Relaxed crystal structures

AgIn5Se8 (P-42m), relaxed in PBE:
{"group": "P-42m", "cell": {"a": 5.896, "c": 12.121}, "sites": [["Ag", "1a", 0, 0, 0], ["In", "1b", 0.5, 0.5, 0.5], ["In", "4m", 0, 0.5, 0.2473], ["Se", "4n", 0.2276, 0.2276, 0.3878], ["Se", "4n", 0.2698, 0.2698, 0.8798]]}

AgScZrSe4 (Imma), relaxed in PBE:
{"group": "Imma", "cell": {"a": 7.941, "b": 8.007, "c": 11.288}, "sites": [["Ag", "4e", 0, 0.25, 0.121], ["Sc", "4b", 0, 0, 0.5], ["Zr", "4d", 0.25, 0.25, 0.75], ["Se", "8h", 0, 0.9825, 0.2569], ["Se", "8i", 0.2689, 0.25, 0.9886]]}

K2AgAsSe4 (Fddd), relaxed in PBE:
{"group": "Fddd", "origin": 2, "cell": {"a": 6.679, "b": 13.66, "c": 22.222}, "sites": [["As", "8a", 0.125, 0.125, 0.125], ["Ag", "8b", 0.625, 0.125, 0.125], ["K", "16g", 0.625, 0.125, 0.4393], ["Se", "32h", 0.3317, 0.2258, 0.1853]]}

AgBSe2 (I-42d), relaxed in PBE:
{"group": "I-42d", "cell": {"a": 5.79, "c": 9.304}, "sites": [["Ag", "4a", 0, 0, 0], ["B", "4b", 0, 0, 0.5], ["Se", "8d", 0.3296, 0.25, 0.125]]}
